Relaxed crystal structures

La2CdO2Se2 (P42/nmc), relaxed in r2SCAN:
{"group": "P4_2/nmc", "origin": 2, "cell": {"a": 4.079, "c": 18.747}, "sites": [["La", "4d", 0.25, 0.25, 0.0654], ["Cd", "2b", 0.75, 0.25, 0.25], ["O", "4c", 0.75, 0.25, 0.0011], ["Se", "4d", 0.25, 0.25, 0.3422]]}

Ba2OSe (P4/nmm), relaxed in r2SCAN:
{"group": "P4/nmm", "origin": 2, "cell": {"a": 4.932, "c": 9.742}, "sites": [["Ba", "2a", 0.75, 0.25, 0], ["Ba", "2c", 0.25, 0.25, 0.3432], ["O", "2c", 0.25, 0.25, 0.094], ["Se", "2c", 0.25, 0.25, 0.6983]]}

Ba2OSe (R-3m), relaxed in r2SCAN:
{"group": "R-3m", "cell": {"a": 4.27, "c": 21.313}, "sites": [["Ba", "6c", 0, 0, 0.2637], ["O", "3a", 0, 0, 0], ["Se", "3b", 0, 0, 0.5]]}

BaSrOSe (P4/nmm), relaxed in r2SCAN:
{"group": "P4/nmm", "origin": 2, "cell": {"a": 4.743, "c": 9.632}, "sites": [["Sr", "2a", 0.75, 0.25, 0], ["Ba", "2c", 0.25, 0.25, 0.3368], ["O", "2c", 0.25, 0.25, 0.08], ["Se", "2c", 0.25, 0.25, 0.7012]]}

RaBaOSe (P4/nmm), relaxed in r2SCAN:
{"group": "P4/nmm", "origin": 2, "cell": {"a": 4.974, "c": 9.991}, "sites": [["Ba", "2a", 0.75, 0.25, 0], ["Ra", "2c", 0.25, 0.25, 0.3415], ["O", "2c", 0.25, 0.25, 0.089], ["Se", "2c", 0.25, 0.25, 0.7023]]}

Ra2OSe (P4/nmm), relaxed in r2SCAN:
{"group": "P4/nmm", "origin": 2, "cell": {"a": 5.083, "c": 10.044}, "sites": [["Ra", "2a", 0.75, 0.25, 0], ["Ra", "2c", 0.25, 0.25, 0.3442], ["O", "2c", 0.25, 0.25, 0.0952], ["Se", "2c", 0.25, 0.25, 0.7005]]}

Ra2OSe (Pmmn), relaxed in r2SCAN:
{"group": "Pmmn", "origin": 2, "cell": {"a": 4.672, "b": 5.414, "c": 10.283}, "sites": [["Ra", "2a", 0.25, 0.25, 0.1591], ["Ra", "2b", 0.25, 0.75, 0.4505], ["O", "2a", 0.25, 0.25, 0.4088], ["Se", "2a", 0.25, 0.25, 0.8166]]}

Ba2OSe (Pmmn), relaxed in r2SCAN:
{"group": "Pmmn", "origin": 2, "cell": {"a": 4.565, "b": 5.237, "c": 9.941}, "sites": [["Ba", "2a", 0.25, 0.25, 0.1597], ["Ba", "2b", 0.25, 0.75, 0.4539], ["O", "2a", 0.25, 0.25, 0.4097], ["Se", "2a", 0.25, 0.25, 0.8162]]}
